Relaxed structures from a DFT study of Al at the coincidence interface of Rh(111) with O-terminated α-quartz SiO2(0001)

They can include metastable forms and reference structures, such as a clean host or a free molecule. Learned potentials proposed many of the starting structures, and made any amorphous part.

A slab (AlO48Rh91Si20, net moment 2.5 μB), relaxed in r2SCAN with the first 25 atoms held:
160
Lattice="9.4058 2.3273 0 -6.7184 6.982 0 0 0 39.36" pbc="T T F"
Si 6.759 2.801 15.211
Si -1.368 5.138 15.159
Si 3.538 5.823 15.162
Si 2.086 1.313 15.308
O 3.373 4.377 15.846
O -1.417 3.805 16.044
O 6.399 4.162 15.973
O -1.533 6.417 16.189
O -4.511 6.906 16.183
O 1.36 2.375 16.344
O -0.164 8.589 16.314
O 3.611 6.901 16.414
Rh -2.983 6.443 17.659
Rh 3.714 4.147 17.835
Rh -0.254 1.803 17.93
Rh 5.121 1.808 17.916
Rh 1.062 4.144 17.946
Rh 6.403 4.155 17.924
Rh -0.327 6.392 17.92
Rh 5.032 6.444 17.935
Rh -5.687 6.505 17.917
Rh 1.053 8.769 17.938
Rh 2.431 1.874 18.037
Rh -1.655 4.065 17.965
Rh 2.333 6.461 17.959
O -1.007 1.522 6.525
O 3.759 2.567 6.521
O -4.148 4.897 6.541
O 0.38 6.108 6.5
O 3.198 3.739 7.469
O -4.702 6.045 7.52
O -0.065 7.27 7.523
O -1.517 2.644 7.559
Si 0.859 6.036 8.043
Si -0.591 1.414 8.086
Si 4.126 2.56 8.098
Si -3.802 4.83 8.12
O 2.369 6.277 8.491
O 0.896 1.686 8.586
O 5.584 2.907 8.635
O -2.351 5.136 8.696
O 3.456 1.509 9.122
O 8.156 2.642 9.066
O 0.23 5.002 9.106
O 4.898 6.104 9.117
Si 1.97 1.363 9.743
Si 6.691 2.545 9.748
Si 3.395 5.96 9.692
Si -1.219 4.814 9.791
O 3.217 4.478 10.316
O -4.935 6.85 10.319
O -0.269 8.047 10.334
O -1.295 3.298 10.352
O 3.126 7.01 10.893
O 1.786 2.4 10.976
O 6.607 3.58 10.986
O -1.406 5.822 11.043
Si -5.677 6.042 11.511
Si -2.098 2.58 11.568
Si 2.479 3.737 11.56
Si -0.884 7.244 11.598
O -3.243 3.576 12.082
O 1.358 4.684 12.22
O 2.532 9.227 12.166
O -2.122 8.009 12.301
O 3.555 3.381 12.708
O -4.617 5.713 12.672
O 0.302 7.034 12.678
O -1.087 2.245 12.791
Si -3.703 4.544 13.283
Si -0.312 0.957 13.398
Si 4.353 2.175 13.425
Si 1.047 5.782 13.368
O 5.796 2.666 13.923
O 1.147 1.295 13.987
O -2.453 5.268 13.986
O 2.384 6.27 14.119
O 4.922 5.984 14.36
O 0.096 5.159 14.495
O 8.267 2.674 14.642
O 3.553 1.639 14.726
Rh 5.075 3.373 20.045
Rh 7.771 3.384 20.046
Rh 1.03 5.691 20.043
Rh 1.055 1.029 20.12
Rh 3.757 1.041 20.055
Rh -3.014 3.374 20.058
Rh -0.313 3.374 20.12
Rh 2.403 3.379 20.12
Rh -4.314 5.702 20.07
Rh -1.672 5.697 20.059
Rh 3.727 5.691 20.123
Rh -0.296 8.01 20.128
Rh 2.404 8.039 20.059
Rh -1.639 2.575 22.281
Rh 1.047 2.577 22.294
Rh 3.738 2.573 22.261
Rh 6.424 2.577 22.285
Rh 9.104 2.572 22.259
Rh -2.987 4.918 22.251
Rh -0.306 4.899 22.293
Rh 2.388 4.909 22.28
Rh 5.078 4.901 22.266
Rh -4.327 7.229 22.268
Rh -1.629 7.233 22.294
Rh 1.042 7.225 22.274
Rh 3.732 7.229 22.295
Rh -0.298 1.797 24.475
Rh 2.398 1.795 24.479
Rh 5.077 1.797 24.487
Rh -1.648 4.133 24.473
Rh 1.047 4.129 24.479
Rh 3.737 4.122 24.464
Rh 6.417 4.129 24.466
Rh -5.67 6.453 24.473
Rh -2.985 6.454 24.471
Rh -0.297 6.455 24.483
Rh 2.392 6.459 24.473
Rh 5.077 6.454 24.472
Rh 1.044 8.782 24.475
Rh 1.047 1.031 26.675
Rh 3.737 1.024 26.686
Rh -2.986 3.347 26.663
Rh -0.293 3.349 26.686
Rh 2.377 3.364 26.658
Rh 5.074 3.352 26.676
Rh 7.775 3.359 26.659
Rh -4.327 5.68 26.681
Rh -1.636 5.667 26.67
Rh 1.046 5.691 26.675
Rh 3.736 5.681 26.684
Rh -0.298 8.011 26.703
Rh 2.394 8.017 26.672
Rh -1.641 2.587 28.847
Rh 2.39 4.908 28.842
Rh 1.058 2.575 28.867
Rh 3.741 2.576 28.864
Rh 6.412 2.578 28.87
Rh 9.097 2.583 28.855
Rh -2.979 4.911 28.853
Rh -0.292 4.913 28.862
Rh 5.081 4.9 28.856
Rh -4.317 7.242 28.861
Rh -1.642 7.244 28.908
Rh 1.038 7.242 28.863
Rh 3.735 7.239 28.855
Rh -0.315 1.803 31.009
Rh 2.383 1.797 31.027
Al 5.074 1.967 31.035
Rh -1.631 4.144 31.016
Rh 1.069 4.119 31.012
Rh 3.728 4.172 31.003
Rh 6.44 4.176 31.009
Rh -3.086 6.405 31.036
Rh -0.21 6.406 31.043
Rh 5.073 6.442 31.016
Rh -5.682 6.467 31.014
Rh 2.388 6.472 31.017
Rh 1.053 8.779 31.026
Rh -1.658 7.349 32.767

A slab (AlO48Rh91Si20, net moment 3.7 μB), relaxed in r2SCAN with the first 25 atoms held:
160
Lattice="9.4058 2.3273 0 -6.7184 6.982 0 0 0 39.36" pbc="T T F"
Si 6.759 2.801 15.211
Si -1.368 5.138 15.159
Si 3.538 5.823 15.162
Si 2.086 1.313 15.308
O 3.373 4.377 15.846
O -1.417 3.805 16.044
O 6.399 4.162 15.973
O -1.533 6.417 16.189
O -4.511 6.906 16.183
O 1.36 2.375 16.344
O -0.164 8.589 16.314
O 3.611 6.901 16.414
Rh -2.983 6.443 17.659
Rh 3.714 4.147 17.835
Rh -0.254 1.803 17.93
Rh 5.121 1.808 17.916
Rh 1.062 4.144 17.946
Rh 6.403 4.155 17.924
Rh -0.327 6.392 17.92
Rh 5.032 6.444 17.935
Rh -5.687 6.505 17.917
Rh 1.053 8.769 17.938
Rh 2.431 1.874 18.037
Rh -1.655 4.065 17.965
Rh 2.333 6.461 17.959
O -1.008 1.523 6.526
O 3.76 2.567 6.522
O -4.146 4.895 6.54
O 0.38 6.107 6.5
O 3.198 3.739 7.468
O -4.7 6.044 7.518
O -0.064 7.269 7.523
O -1.518 2.645 7.561
Si 0.859 6.035 8.043
Si -0.592 1.414 8.086
Si 4.125 2.56 8.098
Si -3.801 4.829 8.12
O 2.369 6.276 8.49
O 0.896 1.686 8.586
O 5.584 2.908 8.636
O -2.351 5.137 8.697
O 3.455 1.51 9.122
O 8.156 2.642 9.066
O 0.23 5.002 9.106
O 4.898 6.104 9.116
Si 1.969 1.363 9.742
Si 6.69 2.545 9.748
Si 3.395 5.959 9.691
Si -1.219 4.814 9.792
O 3.217 4.478 10.315
O -4.935 6.851 10.319
O -0.269 8.047 10.334
O -1.295 3.297 10.352
O 3.126 7.01 10.892
O 1.786 2.401 10.975
O 6.607 3.579 10.986
O -1.406 5.822 11.043
Si -5.677 6.042 11.511
Si -2.097 2.58 11.568
Si 2.479 3.737 11.56
Si -0.883 7.244 11.599
O -3.243 3.576 12.083
O 1.358 4.684 12.221
O 2.532 9.227 12.166
O -2.122 8.008 12.301
O 3.555 3.381 12.708
O -4.617 5.713 12.671
O 0.303 7.035 12.677
O -1.086 2.245 12.791
Si -3.703 4.544 13.283
Si -0.312 0.957 13.398
Si 4.353 2.175 13.425
Si 1.047 5.783 13.367
O 5.796 2.666 13.923
O 1.147 1.295 13.987
O -2.453 5.268 13.987
O 2.384 6.27 14.119
O 4.922 5.984 14.359
O 0.096 5.159 14.495
O 8.267 2.674 14.642
O 3.553 1.639 14.726
Rh 5.074 3.374 20.046
Rh 7.77 3.384 20.048
Rh 1.031 5.691 20.044
Rh 1.055 1.028 20.12
Rh 3.757 1.04 20.053
Rh -3.014 3.375 20.057
Rh -0.313 3.373 20.118
Rh 2.404 3.378 20.12
Rh -4.315 5.701 20.073
Rh -1.672 5.696 20.06
Rh 3.726 5.691 20.127
Rh -0.296 8.009 20.127
Rh 2.403 8.039 20.057
Rh -1.639 2.572 22.279
Rh 1.046 2.579 22.292
Rh 3.736 2.573 22.259
Rh 6.426 2.576 22.284
Rh 9.105 2.572 22.26
Rh -2.987 4.915 22.252
Rh -0.308 4.901 22.289
Rh 2.388 4.911 22.285
Rh 5.077 4.901 22.269
Rh -4.327 7.229 22.269
Rh -1.629 7.232 22.292
Rh 1.043 7.226 22.274
Rh 3.733 7.227 22.3
Rh -0.297 1.801 24.481
Rh 2.397 1.796 24.477
Rh 5.077 1.797 24.479
Rh -1.647 4.132 24.472
Rh 1.042 4.134 24.475
Rh 3.732 4.12 24.469
Rh 6.418 4.127 24.466
Rh -5.668 6.457 24.471
Rh -2.983 6.456 24.471
Rh -0.3 6.455 24.484
Rh 2.392 6.463 24.48
Rh 5.081 6.453 24.477
Rh 1.043 8.786 24.475
Rh -2.993 3.358 26.649
Rh 1.04 1.033 26.674
Rh 3.731 1.029 26.682
Rh -0.296 3.349 26.686
Rh 2.395 3.369 26.654
Rh 5.079 3.354 26.676
Rh 7.767 3.357 26.678
Rh -4.332 5.686 26.681
Rh -1.637 5.678 26.686
Rh 1.044 5.683 26.677
Rh 3.736 5.683 26.686
Rh -0.291 8.014 26.7
Rh 2.397 8.004 26.654
Rh -1.629 2.583 28.87
Rh 1.044 2.568 28.868
Rh 3.729 2.579 28.856
Rh 6.423 2.585 28.87
Rh 9.101 2.59 28.864
Rh -2.982 4.903 28.853
Rh -0.297 4.905 28.868
Rh 2.389 4.909 28.85
Rh 5.08 4.904 28.852
Rh -4.329 7.236 28.863
Rh -1.642 7.234 28.88
Rh 1.052 7.238 28.86
Rh 3.738 7.236 28.857
Al -0.297 1.805 31.036
Rh 2.38 1.782 31.024
Rh 5.073 1.911 31.047
Rh -1.619 4.138 31.026
Rh 1.052 4.123 31.018
Rh 3.714 4.13 31.011
Rh 6.428 4.142 31.021
Rh -3.074 6.402 31.044
Rh -0.201 6.409 31.05
Rh 5.088 6.441 31.013
Rh -5.684 6.458 31.018
Rh 2.399 6.477 31.012
Rh 1.031 8.807 31.026
Rh -1.643 7.236 32.855

A slab (AlO48Rh91Si20, net moment 5.6 μB), relaxed in r2SCAN with the first 25 atoms held:
160
Lattice="9.4058 2.3273 0 -6.7184 6.982 0 0 0 39.36" pbc="T T F"
Si 6.759 2.801 15.211
Si -1.368 5.138 15.159
Si 3.538 5.823 15.162
Si 2.086 1.313 15.308
O 3.373 4.377 15.846
O -1.417 3.805 16.044
O 6.399 4.162 15.973
O -1.533 6.417 16.189
O -4.511 6.906 16.183
O 1.36 2.375 16.344
O -0.164 8.589 16.314
O 3.611 6.901 16.414
Rh -2.983 6.443 17.659
Rh 3.714 4.147 17.835
Rh -0.254 1.803 17.93
Rh 5.121 1.808 17.916
Rh 1.062 4.144 17.946
Rh 6.403 4.155 17.924
Rh -0.327 6.392 17.92
Rh 5.032 6.444 17.935
Rh -5.687 6.505 17.917
Rh 1.053 8.769 17.938
Rh 2.431 1.874 18.037
Rh -1.655 4.065 17.965
Rh 2.333 6.461 17.959
O -1.008 1.523 6.525
O 3.76 2.567 6.521
O -4.146 4.896 6.539
O 0.38 6.107 6.499
O 3.198 3.739 7.468
O -4.701 6.044 7.518
O -0.065 7.269 7.522
O -1.518 2.645 7.56
Si 0.859 6.035 8.042
Si -0.591 1.414 8.086
Si 4.125 2.56 8.098
Si -3.801 4.829 8.119
O 2.368 6.276 8.49
O 0.896 1.686 8.585
O 5.584 2.908 8.635
O -2.352 5.137 8.696
O 3.456 1.51 9.122
O 8.156 2.642 9.066
O 0.23 5.002 9.105
O 4.897 6.104 9.115
Si 1.97 1.363 9.742
Si 6.69 2.545 9.748
Si 3.395 5.959 9.691
Si -1.219 4.814 9.791
O 3.217 4.478 10.315
O -4.935 6.85 10.319
O -0.269 8.047 10.334
O -1.295 3.297 10.351
O 3.126 7.01 10.892
O 1.786 2.401 10.975
O 6.607 3.58 10.986
O -1.405 5.822 11.042
Si -5.677 6.042 11.51
Si -2.097 2.58 11.568
Si 2.479 3.736 11.559
Si -0.883 7.244 11.598
O -3.243 3.576 12.083
O 1.358 4.684 12.221
O 2.532 9.227 12.166
O -2.122 8.008 12.301
O 3.556 3.38 12.707
O -4.617 5.713 12.671
O 0.303 7.034 12.677
O -1.086 2.245 12.79
Si -3.703 4.544 13.283
Si -0.312 0.957 13.398
Si 4.353 2.175 13.425
Si 1.047 5.782 13.367
O 5.796 2.666 13.923
O 1.147 1.295 13.987
O -2.453 5.268 13.987
O 2.384 6.27 14.119
O 4.922 5.984 14.359
O 0.096 5.159 14.495
O 8.267 2.674 14.641
O 3.553 1.639 14.726
Rh 5.074 3.372 20.046
Rh 7.77 3.383 20.047
Rh 1.03 5.692 20.042
Rh 1.056 1.027 20.119
Rh 3.756 1.039 20.053
Rh -3.014 3.372 20.057
Rh -0.313 3.374 20.118
Rh 2.403 3.378 20.122
Rh -4.313 5.701 20.072
Rh -1.671 5.695 20.064
Rh 3.727 5.69 20.123
Rh -0.296 8.008 20.129
Rh 2.403 8.038 20.058
Rh -1.639 2.573 22.276
Rh 1.048 2.577 22.289
Rh 3.738 2.573 22.261
Rh 6.425 2.577 22.284
Rh 9.105 2.571 22.257
Rh -2.988 4.917 22.256
Rh -0.308 4.898 22.293
Rh 2.388 4.909 22.283
Rh 5.078 4.901 22.267
Rh -4.326 7.228 22.268
Rh -1.627 7.231 22.297
Rh 1.042 7.223 22.274
Rh 3.731 7.228 22.295
Rh -0.295 1.799 24.471
Rh 2.396 1.799 24.476
Rh 5.079 1.8 24.48
Rh -1.652 4.127 24.476
Rh 1.045 4.129 24.474
Rh 3.736 4.122 24.472
Rh 6.418 4.127 24.466
Rh -5.671 6.454 24.471
Rh -2.984 6.459 24.477
Rh -0.295 6.453 24.489
Rh 2.394 6.459 24.474
Rh 5.076 6.455 24.472
Rh 1.045 8.786 24.474
Rh -2.972 3.357 26.648
Rh 1.045 1.03 26.67
Rh 3.733 1.014 26.664
Rh -0.289 3.35 26.682
Rh 2.384 3.361 26.671
Rh 5.075 3.354 26.677
Rh 7.766 3.358 26.674
Rh -4.332 5.674 26.681
Rh -1.635 5.679 26.688
Rh 1.036 5.692 26.659
Rh 3.735 5.679 26.687
Rh -0.296 8.018 26.699
Rh 2.395 8.012 26.67
Rh -1.643 2.591 28.856
Rh 1.059 2.576 28.863
Rh 3.732 2.585 28.866
Rh 6.414 2.581 28.871
Rh 9.103 2.576 28.856
Rh -2.982 4.909 28.855
Rh -0.297 4.908 28.864
Rh 2.399 4.902 28.855
Rh 5.07 4.897 28.861
Rh -4.315 7.232 28.855
Rh -1.639 7.235 28.884
Rh 1.044 7.229 28.857
Rh 3.737 7.228 28.861
Rh -0.294 1.804 31.014
Rh 2.367 1.807 31.016
Rh 5.057 1.932 31.046
Rh -1.65 4.122 31.022
Rh 1.06 4.115 31.019
Al 3.715 4.15 31.035
Rh 6.436 4.131 31.017
Rh -3.062 6.416 31.047
Rh 5.078 6.443 31.017
Rh -5.677 6.451 31.017
Rh 2.417 6.465 31.018
Rh 1.045 8.786 31.024
Rh -0.188 6.402 31.053
Rh -1.627 7.245 32.855

A slab (AlO48Rh92Si20, net moment 4.5 μB), relaxed in r2SCAN with the first 25 atoms held:
161
Lattice="9.4058 2.3273 0 -6.7184 6.982 0 0 0 39.36" pbc="T T F"
Si 6.759 2.801 15.211
Si -1.368 5.138 15.159
Si 3.538 5.823 15.162
Si 2.086 1.313 15.308
O 3.373 4.377 15.846
O -1.417 3.805 16.044
O 6.399 4.162 15.973
O -1.533 6.417 16.189
O -4.511 6.906 16.183
O 1.36 2.375 16.344
O -0.164 8.589 16.314
O 3.611 6.901 16.414
Rh -2.983 6.443 17.659
Rh 3.714 4.147 17.835
Rh -0.254 1.803 17.93
Rh 5.121 1.808 17.916
Rh 1.062 4.144 17.946
Rh 6.403 4.155 17.924
Rh -0.327 6.392 17.92
Rh 5.032 6.444 17.935
Rh -5.687 6.505 17.917
Rh 1.053 8.769 17.938
Rh 2.431 1.874 18.037
Rh -1.655 4.065 17.965
Rh 2.333 6.461 17.959
O -1.008 1.523 6.525
O 3.76 2.567 6.521
O -4.147 4.897 6.54
O 0.379 6.11 6.499
O 3.198 3.739 7.468
O -4.701 6.046 7.519
O -0.065 7.271 7.524
O -1.518 2.645 7.56
Si 0.859 6.036 8.042
Si -0.591 1.414 8.086
Si 4.126 2.56 8.098
Si -3.801 4.83 8.12
O 2.369 6.276 8.489
O 0.896 1.686 8.585
O 5.584 2.908 8.635
O -2.351 5.138 8.697
O 3.456 1.51 9.122
O 8.156 2.642 9.065
O 0.23 5.002 9.105
O 4.897 6.104 9.115
Si 1.97 1.363 9.742
Si 6.691 2.545 9.747
Si 3.394 5.96 9.69
Si -1.219 4.814 9.791
O 3.217 4.478 10.315
O -4.935 6.851 10.319
O -0.269 8.048 10.334
O -1.294 3.298 10.351
O 3.126 7.01 10.891
O 1.786 2.401 10.974
O 6.607 3.58 10.986
O -1.405 5.822 11.043
Si -5.677 6.042 11.511
Si -2.097 2.58 11.568
Si 2.479 3.737 11.559
Si -0.883 7.244 11.598
O -3.243 3.576 12.082
O 1.358 4.684 12.221
O 2.532 9.227 12.166
O -2.122 8.008 12.301
O 3.556 3.381 12.707
O -4.618 5.713 12.672
O 0.303 7.035 12.677
O -1.086 2.246 12.791
Si -3.703 4.544 13.283
Si -0.312 0.957 13.398
Si 4.353 2.175 13.425
Si 1.047 5.783 13.367
O 5.796 2.666 13.923
O 1.147 1.295 13.987
O -2.453 5.268 13.987
O 2.384 6.27 14.119
O 4.922 5.984 14.36
O 0.096 5.16 14.495
O 8.267 2.674 14.641
O 3.553 1.639 14.726
Rh 5.074 3.373 20.045
Rh 7.769 3.384 20.047
Rh 1.031 5.69 20.044
Rh 1.056 1.028 20.12
Rh 3.757 1.04 20.054
Rh -3.013 3.375 20.057
Rh -0.313 3.373 20.116
Rh 2.403 3.378 20.121
Rh -4.314 5.702 20.071
Rh -1.671 5.696 20.061
Rh 3.727 5.691 20.123
Rh -0.296 8.009 20.127
Rh 2.403 8.039 20.059
Rh -1.638 2.573 22.277
Rh 1.047 2.579 22.29
Rh 3.737 2.573 22.259
Rh 6.427 2.576 22.284
Rh 9.106 2.57 22.259
Rh -2.988 4.915 22.252
Rh -0.307 4.901 22.292
Rh 2.387 4.91 22.283
Rh 5.077 4.901 22.266
Rh -4.327 7.227 22.268
Rh -1.628 7.231 22.292
Rh 1.044 7.225 22.277
Rh 3.731 7.226 22.298
Rh -0.299 1.801 24.472
Rh 2.397 1.796 24.476
Rh 5.077 1.798 24.479
Rh -1.648 4.129 24.473
Rh 1.041 4.127 24.477
Rh 3.737 4.12 24.465
Rh 6.419 4.13 24.466
Rh -5.668 6.455 24.471
Rh -2.983 6.453 24.471
Rh -0.301 6.454 24.486
Rh 2.392 6.457 24.479
Rh 5.082 6.453 24.474
Rh 1.042 8.788 24.477
Rh 1.04 1.034 26.667
Rh 3.733 1.026 26.678
Rh -2.987 3.351 26.664
Rh -0.294 3.352 26.683
Rh 2.391 3.364 26.664
Rh 5.076 3.351 26.674
Rh 7.766 3.353 26.674
Rh -4.335 5.683 26.674
Rh -1.637 5.677 26.685
Rh 1.052 5.689 26.674
Rh 3.731 5.682 26.68
Rh -0.292 8.006 26.693
Rh 2.399 8.01 26.665
Rh 9.095 2.584 28.848
Rh 5.09 4.905 28.848
Rh -1.642 2.588 28.881
Rh 1.047 2.581 28.855
Rh 3.741 2.572 28.856
Rh 6.425 2.58 28.867
Rh -2.982 4.897 28.852
Rh -0.299 4.901 28.863
Rh 2.389 4.901 28.856
Rh -4.325 7.236 28.85
Rh -1.641 7.228 28.877
Rh 1.047 7.24 28.865
Rh 3.742 7.232 28.859
Rh -0.22 1.763 31.047
Rh 2.397 1.805 31.013
Rh 1.06 4.128 31.016
Rh 3.726 4.129 31.013
Rh -5.682 6.449 31.009
Rh -3.093 6.41 31.028
Rh -0.184 6.423 31.04
Rh 5.059 6.444 31.014
Rh 2.406 6.455 31.011
Rh 1.057 8.784 31.02
Rh 5.064 1.867 31.059
Rh 6.36 4.099 31.054
Rh -1.64 4.222 31.077
Al -1.612 2.573 32.81
Rh -1.65 7.153 32.857

A slab (O48Rh92Si20, net moment 5.9 μB), relaxed in r2SCAN with the first 25 atoms held:
160
Lattice="9.4058 2.3273 0 -6.7184 6.982 0 0 0 39.36" pbc="T T F"
Si 6.759 2.801 15.211
Si -1.368 5.138 15.159
Si 3.538 5.823 15.162
Si 2.086 1.313 15.308
O 3.373 4.377 15.846
O -1.417 3.805 16.044
O 6.399 4.162 15.973
O -1.533 6.417 16.189
O -4.511 6.906 16.183
O 1.36 2.375 16.344
O -0.164 8.589 16.314
O 3.611 6.901 16.414
Rh -2.983 6.443 17.659
Rh 3.714 4.147 17.835
Rh -0.254 1.803 17.93
Rh 5.121 1.808 17.916
Rh 1.062 4.144 17.946
Rh 6.403 4.155 17.924
Rh -0.327 6.392 17.92
Rh 5.032 6.444 17.935
Rh -5.687 6.505 17.917
Rh 1.053 8.769 17.938
Rh 2.431 1.874 18.037
Rh -1.655 4.065 17.965
Rh 2.333 6.461 17.959
O -1.006 1.521 6.525
O 3.76 2.566 6.521
O -4.147 4.897 6.54
O 0.38 6.108 6.499
O 3.199 3.738 7.468
O -4.701 6.045 7.519
O -0.065 7.27 7.523
O -1.517 2.643 7.559
Si 0.859 6.036 8.043
Si -0.59 1.413 8.086
Si 4.126 2.559 8.098
Si -3.801 4.829 8.12
O 2.369 6.277 8.491
O 0.897 1.687 8.586
O 5.585 2.907 8.635
O -2.351 5.136 8.695
O 3.456 1.51 9.122
O 8.157 2.642 9.066
O 0.23 5.002 9.106
O 4.898 6.104 9.116
Si 1.97 1.363 9.743
Si 6.691 2.545 9.748
Si 3.395 5.96 9.691
Si -1.219 4.814 9.791
O 3.217 4.478 10.315
O -4.935 6.851 10.319
O -0.268 8.047 10.334
O -1.294 3.298 10.352
O 3.126 7.01 10.893
O 1.786 2.401 10.975
O 6.607 3.58 10.985
O -1.406 5.823 11.042
Si -5.677 6.042 11.511
Si -2.098 2.58 11.568
Si 2.479 3.737 11.56
Si -0.883 7.244 11.598
O -3.243 3.576 12.082
O 1.358 4.684 12.22
O 2.532 9.228 12.166
O -2.122 8.009 12.3
O 3.555 3.382 12.709
O -4.617 5.714 12.672
O 0.301 7.034 12.678
O -1.087 2.245 12.791
Si -3.703 4.544 13.283
Si -0.312 0.957 13.398
Si 4.353 2.175 13.425
Si 1.047 5.782 13.368
O 5.796 2.666 13.923
O 1.147 1.295 13.987
O -2.452 5.267 13.986
O 2.384 6.27 14.119
O 4.922 5.985 14.36
O 0.097 5.159 14.496
O 8.267 2.674 14.641
O 3.553 1.639 14.726
Rh 5.074 3.373 20.045
Rh 7.77 3.383 20.047
Rh 1.03 5.691 20.043
Rh 1.056 1.027 20.119
Rh 3.757 1.039 20.054
Rh -3.014 3.374 20.058
Rh -0.313 3.373 20.117
Rh 2.403 3.378 20.122
Rh -4.314 5.701 20.071
Rh -1.672 5.695 20.061
Rh 3.727 5.69 20.123
Rh -0.295 8.009 20.128
Rh 2.404 8.039 20.059
Rh -1.639 2.572 22.277
Rh 1.047 2.578 22.29
Rh 3.738 2.572 22.26
Rh 6.425 2.576 22.285
Rh 9.105 2.571 22.258
Rh -2.987 4.916 22.253
Rh -0.307 4.899 22.291
Rh 2.388 4.909 22.282
Rh 5.078 4.901 22.266
Rh -4.327 7.228 22.27
Rh -1.629 7.231 22.294
Rh 1.042 7.224 22.275
Rh 3.732 7.227 22.296
Rh -0.297 1.8 24.472
Rh 2.397 1.797 24.478
Rh 5.077 1.797 24.48
Rh -1.649 4.13 24.473
Rh 1.044 4.13 24.476
Rh 3.736 4.121 24.465
Rh 6.418 4.128 24.467
Rh -5.67 6.454 24.472
Rh -2.984 6.454 24.473
Rh -0.299 6.454 24.485
Rh 2.392 6.457 24.475
Rh 5.077 6.454 24.474
Rh 1.044 8.783 24.476
Rh 1.042 1.031 26.669
Rh 3.733 1.026 26.679
Rh -2.983 3.35 26.663
Rh -0.295 3.349 26.681
Rh 2.384 3.361 26.669
Rh 5.075 3.352 26.674
Rh 7.767 3.355 26.672
Rh -4.329 5.679 26.681
Rh -1.636 5.678 26.684
Rh 1.047 5.686 26.676
Rh 3.735 5.68 26.683
Rh -0.293 8.012 26.697
Rh 2.397 8.014 26.669
Rh 2.391 4.906 28.85
Rh -1.642 2.586 28.859
Rh 1.055 2.574 28.859
Rh 3.735 2.573 28.857
Rh 6.418 2.579 28.865
Rh 9.103 2.577 28.854
Rh -2.981 4.908 28.856
Rh -0.298 4.91 28.864
Rh 5.081 4.903 28.851
Rh -4.322 7.232 28.858
Rh -1.641 7.233 28.877
Rh 1.045 7.234 28.861
Rh 3.736 7.234 28.855
Rh -0.296 1.802 31.01
Rh 2.383 1.801 31.017
Rh 5.073 1.901 31.046
Rh -1.638 4.127 31.02
Rh 1.05 4.12 31.013
Rh 3.728 4.138 31.012
Rh 6.429 4.139 31.015
Rh -3.067 6.402 31.043
Rh -0.208 6.413 31.049
Rh 5.071 6.446 31.013
Rh -5.685 6.459 31.012
Rh 2.401 6.458 31.012
Rh 1.049 8.792 31.019
Rh -1.646 7.232 32.864
